Relaxed crystal structures

LuScO2 (R-3m), relaxed in r2SCAN+rVV10:
{"group": "R-3m", "cell": {"a": 3.454, "c": 18.265}, "sites": [["Lu", "3a", 0, 0, 0], ["Sc", "3b", 0, 0, 0.5], ["O", "6c", 0, 0, 0.3894]]}

KYbSe2 (R-3m), relaxed in r2SCAN+rVV10:
{"group": "R-3m", "cell": {"a": 4.158, "c": 22.481}, "sites": [["K", "3a", 0, 0, 0], ["Yb", "3b", 0, 0, 0.5], ["Se", "6c", 0, 0, 0.2346]]}

NaYbSe2 (R-3m), relaxed in r2SCAN+rVV10:
{"group": "R-3m", "cell": {"a": 4.095, "c": 20.297}, "sites": [["Na", "3a", 0, 0, 0], ["Yb", "3b", 0, 0, 0.5], ["Se", "6c", 0, 0, 0.2433]]}

NaYbS2 (R-3m), relaxed in r2SCAN+rVV10:
{"group": "R-3m", "cell": {"a": 3.931, "c": 19.37}, "sites": [["Na", "3a", 0, 0, 0], ["Yb", "3b", 0, 0, 0.5], ["S", "6c", 0, 0, 0.2422]]}

CeThN2 (R-3m), relaxed in r2SCAN+rVV10:
{"group": "R-3m", "cell": {"a": 3.633, "c": 17.682}, "sites": [["Ce", "3a", 0, 0, 0], ["Th", "3b", 0, 0, 0.5], ["N", "6c", 0, 0, 0.248]]}

UTaC2 (I41/amd), relaxed in r2SCAN+rVV10:
{"group": "I4_1/amd", "origin": 2, "cell": {"a": 4.698, "c": 9.369}, "sites": [["U", "4a", 0, 0.75, 0.125], ["Ta", "4b", 0, 0.25, 0.375], ["C", "8e", 0, 0.25, 0.1333]]}
